Relaxed crystal structures

CaHfO3 (Pnma), relaxed in PBEsol:
{"group": "Pnma", "cell": {"a": 5.717, "b": 7.939, "c": 5.533}, "sites": [["Ca", "4c", 0.0509, 0.25, 0.4864], ["Hf", "4a", 0, 0, 0], ["O", "4c", 0.4604, 0.25, 0.6061], ["O", "8d", 0.201, 0.5564, 0.6984]]}
